Relaxed structures from a DFT study of one Sb atom on free-standing monolayer 1H-TaS2 with one S vacancy in the upper face

They can include metastable forms and reference structures, such as a clean host or a free molecule. Learned potentials proposed many of the starting structures, and made any amorphous part.

A slab (S31SbTa16), relaxed in rev-vdW-DF2:
48
Lattice="13.3021 0 0 -6.6511 11.52 0 0 0 17" pbc="T T F"
Sb 11.491 1.047 6.104
S -1.716 3.114 7.562
S 3.097 11.45 7.562
S 6.597 0.004 7.716
S 1.709 2.901 7.654
S 4.997 2.895 7.689
S 8.269 2.906 7.656
S 6.643 5.745 7.689
S 0.028 5.769 7.662
S 3.341 5.751 7.724
S 9.946 5.806 7.716
S -4.962 8.615 7.695
S 1.67 8.611 7.661
S 4.994 8.59 7.654
S -1.685 8.653 7.715
S -3.292 11.51 7.695
S -6.537 11.454 8.505
Ta 11.41 1.093 9.033
Ta 8.3 1 9.226
Ta 0.016 3.845 9.211
Ta 9.934 3.833 9.227
Ta -1.614 6.699 9.247
Ta 0.043 9.569 9.247
Ta 3.329 9.583 9.211
Ta 4.977 1.032 9.288
Ta 1.942 1.137 9.309
Ta 3.368 3.824 9.281
Ta 6.651 3.84 9.264
Ta 1.658 6.723 9.262
Ta 5.023 6.692 9.281
Ta 8.246 6.694 9.288
Ta 6.638 9.27 9.309
Ta -3.334 9.605 9.29
S 10.04 0.009 10.717
S 11.663 2.822 10.717
S 8.327 2.872 10.819
S 0.01 5.723 10.817
S -3.312 5.75 10.795
S 3.322 5.762 10.823
S -1.651 8.633 10.811
S 1.7 8.651 10.817
S 0.015 11.513 10.795
S 1.63 2.92 10.88
S 5.014 2.899 10.868
S 6.648 5.729 10.868
S -4.954 8.623 10.896
S 4.937 8.649 10.88
S -3.294 11.499 10.895

A slab (S31SbTa16), relaxed in rev-vdW-DF2:
48
Lattice="13.3021 0 0 -6.6511 11.52 0 0 0 17" pbc="T T F"
Sb 0 3.921 6.135
S 1.806 2.852 7.607
S 11.489 2.852 7.598
S 6.645 0.01 7.726
S 5.021 2.892 7.684
S 8.273 2.887 7.688
S 3.365 5.769 7.7
S 6.65 5.752 7.687
S 9.932 5.77 7.691
S -0.001 5.944 7.655
S -4.966 8.604 7.657
S 4.961 8.608 7.663
S -1.682 8.66 7.704
S 1.681 8.655 7.702
S -3.287 11.495 7.655
S 3.281 11.503 7.651
S 6.648 11.499 8.266
Ta 1.88 1.047 9.237
Ta 11.418 1.048 9.23
Ta -0.008 3.845 9.152
Ta 9.954 3.852 9.244
Ta 6.657 9.324 9.239
Ta 4.96 1.007 9.26
Ta 8.333 0.992 9.262
Ta 3.345 3.848 9.252
Ta 6.648 3.872 9.267
Ta -1.715 6.722 9.259
Ta 1.709 6.723 9.265
Ta 5.043 6.726 9.278
Ta 8.262 6.724 9.275
Ta -3.351 9.594 9.264
Ta 0.005 9.58 9.266
Ta 3.339 9.603 9.263
S -0.004 5.723 10.742
S 6.645 0.011 10.803
S -1.629 2.896 10.779
S 1.614 2.895 10.783
S 4.99 2.888 10.833
S 8.309 2.885 10.825
S 3.335 5.746 10.826
S 9.965 5.746 10.823
S -1.67 8.637 10.826
S 1.672 8.637 10.83
S 6.652 5.744 10.86
S -4.978 8.653 10.865
S 4.976 8.661 10.859
S -3.343 11.506 10.856
S 3.347 11.509 10.856

A slab (S31SbTa16), relaxed in rev-vdW-DF2:
48
Lattice="13.3021 0 0 -6.6511 11.52 0 0 0 17" pbc="T T F"
Sb 3.294 9.58 6.135
S 9.962 0.164 7.6
S -1.634 2.949 7.649
S 5.12 8.552 7.609
S 3.404 0.018 7.659
S 6.656 0.055 7.693
S 1.713 2.941 7.664
S 5.031 2.906 7.686
S 8.323 2.933 7.69
S 3.374 5.742 7.702
S 6.694 5.746 7.685
S -3.3 5.782 7.725
S 0.034 5.758 7.702
S -4.91 8.639 7.654
S 1.54 8.571 7.652
S -1.652 8.67 7.704
S 0.052 0.034 8.271
Ta 8.329 0.995 9.246
Ta 1.941 1.113 9.24
Ta 11.489 1.132 9.23
Ta 6.722 9.388 9.237
Ta 3.353 9.625 9.154
Ta 4.995 1.027 9.276
Ta 0.04 3.849 9.263
Ta 3.385 3.809 9.279
Ta 6.658 3.846 9.269
Ta 9.997 3.829 9.262
Ta -1.606 6.747 9.265
Ta 1.721 6.702 9.265
Ta 5.028 6.719 9.253
Ta 8.297 6.743 9.26
Ta -3.296 9.643 9.265
Ta 0.012 9.663 9.26
S 1.731 8.683 10.745
S 6.694 0.037 10.824
S 8.344 2.903 10.826
S -3.3 5.781 10.802
S 0.044 5.775 10.829
S 3.378 5.779 10.826
S 6.683 5.775 10.833
S -1.626 8.669 10.826
S 4.989 8.697 10.783
S 3.367 11.503 10.779
S 3.356 0.005 10.865
S -1.607 2.889 10.857
S 1.674 2.902 10.859
S 5.039 2.908 10.864
S -4.948 8.682 10.858

A slab (S31SbTa16), relaxed in rev-vdW-DF2:
48
Lattice="13.3021 0 0 -6.6511 11.52 0 0 0 17" pbc="T T F"
S 6.646 9.862 6.235
Sb -0.011 0.691 6.621
S 3.277 0.089 7.54
S 10.012 0.094 7.541
S -4.795 8.527 7.509
S 4.79 8.525 7.506
S 6.646 0.072 7.567
S 1.697 2.949 7.623
S 4.976 2.905 7.64
S 8.319 2.905 7.646
S -1.704 2.953 7.626
S 6.652 5.724 7.578
S -3.323 5.756 7.587
S -0.004 5.792 7.616
S 3.318 5.753 7.584
S -1.623 8.671 7.572
S 1.622 8.669 7.57
Ta 6.646 9.744 8.779
Ta 1.552 0.966 9.137
Ta 11.757 0.956 9.131
Ta 5.019 6.693 9.128
Ta 8.287 6.697 9.132
Ta -1.702 6.754 9.146
Ta 1.704 6.754 9.144
Ta -3.356 9.707 9.058
Ta 0.003 9.689 9.135
Ta 3.357 9.712 9.055
Ta 5.007 0.972 9.176
Ta 8.284 0.968 9.179
Ta 0.002 3.836 9.172
Ta 3.363 3.902 9.211
Ta 6.643 3.857 9.218
Ta 9.932 3.903 9.217
S 5.102 8.798 10.503
S 8.192 8.803 10.504
S 3.211 0.056 10.687
S 10.088 0.06 10.68
S 1.653 2.844 10.715
S 11.646 2.844 10.707
S -0.004 5.812 10.694
S 3.334 5.84 10.746
S 6.65 5.823 10.746
S -1.692 8.707 10.664
S 1.691 8.705 10.663
S 6.643 0.04 10.757
S 4.974 2.885 10.764
S 8.317 2.886 10.765
S -3.341 5.845 10.751

A slab (S31SbTa16), relaxed in rev-vdW-DF2:
48
Lattice="13.3021 0 0 -6.6511 11.52 0 0 0 17" pbc="T T F"
S 5.006 2.892 6.784
S 8.288 2.895 6.784
S -0.006 5.737 6.829
S 6.65 5.739 6.783
S -3.318 5.763 6.846
S 3.308 5.77 6.844
S -1.686 8.653 6.827
S 1.68 8.656 6.83
S 0.002 11.512 6.847
S -1.664 2.902 6.866
S 1.662 2.901 6.867
S -4.972 8.632 6.868
S 4.969 8.63 6.867
S -3.311 11.51 6.868
S 3.306 11.51 6.866
S -6.645 11.517 7.641
Ta 5.006 1.029 8.392
Ta 8.296 1.036 8.392
Ta 3.4 3.827 8.391
Ta 6.643 3.846 8.376
Ta 9.902 3.819 8.392
Ta 0.002 3.858 8.427
Ta -1.644 6.74 8.388
Ta 1.629 6.739 8.387
Ta 5.037 6.662 8.391
Ta 8.264 6.67 8.392
Ta -3.309 9.59 8.429
Ta -0.009 9.573 8.388
Ta 3.311 9.589 8.427
Ta 1.96 1.132 8.546
Ta 11.346 1.131 8.537
Ta 6.652 9.257 8.546
S -3.319 5.762 9.927
S 3.31 5.769 9.926
S 0.002 11.514 9.926
S 5.024 2.903 9.987
S 8.271 2.905 9.987
S -1.705 3.005 10.037
S 1.701 3.01 10.041
S 6.649 5.719 9.987
S -0.005 5.777 9.972
S -4.9 8.543 10.043
S 4.895 8.542 10.041
S -1.65 8.632 9.976
S 1.645 8.636 9.972
S -3.198 11.492 10.043
S 3.197 11.494 10.036
Sb 0 -0.001 10.217

A slab (S31SbTa16), relaxed in rev-vdW-DF2:
48
Lattice="13.3021 0 0 -6.6511 11.52 0 0 0 17" pbc="T T F"
S 3.315 0.03 6.645
S 9.945 0.018 6.626
S 13.272 0.017 6.583
S 1.662 2.892 6.638
S 11.608 2.898 6.626
S 4.977 8.635 6.638
S 8.284 8.635 6.645
S 6.632 0.017 6.74
S 4.971 2.901 6.714
S 8.28 2.899 6.715
S -0.008 5.766 6.694
S 3.32 5.763 6.729
S 6.624 5.764 6.714
S 9.952 5.768 6.74
S 1.654 8.644 6.693
S -1.681 8.65 6.707
Ta 1.598 0.942 8.143
Ta 11.636 0.962 8.132
Ta 6.634 9.664 8.142
Ta -0.014 3.792 8.224
Ta -3.391 9.639 8.221
Ta 3.359 9.636 8.224
Ta 4.936 0.968 8.266
Ta 8.37 0.958 8.264
Ta 3.266 3.818 8.267
Ta 6.635 3.849 8.279
Ta 10.005 3.792 8.264
Ta -1.625 6.73 8.273
Ta 1.624 6.743 8.274
Ta 4.977 6.783 8.267
Ta 8.28 6.761 8.266
Ta 0.01 9.563 8.273
S 3.256 0.004 9.79
S 6.635 0.02 9.8
S 10.018 0 9.803
S -1.642 2.845 9.802
S 1.609 2.846 9.803
S 4.961 2.893 9.834
S 8.295 2.891 9.828
S -0.009 5.728 9.829
S 3.318 5.764 9.814
S 6.626 5.777 9.834
S 9.952 5.764 9.799
S -1.714 8.669 9.811
S 1.686 8.664 9.829
S 4.991 8.704 9.803
S 8.276 8.699 9.789
Sb 13.291 0.007 10.417
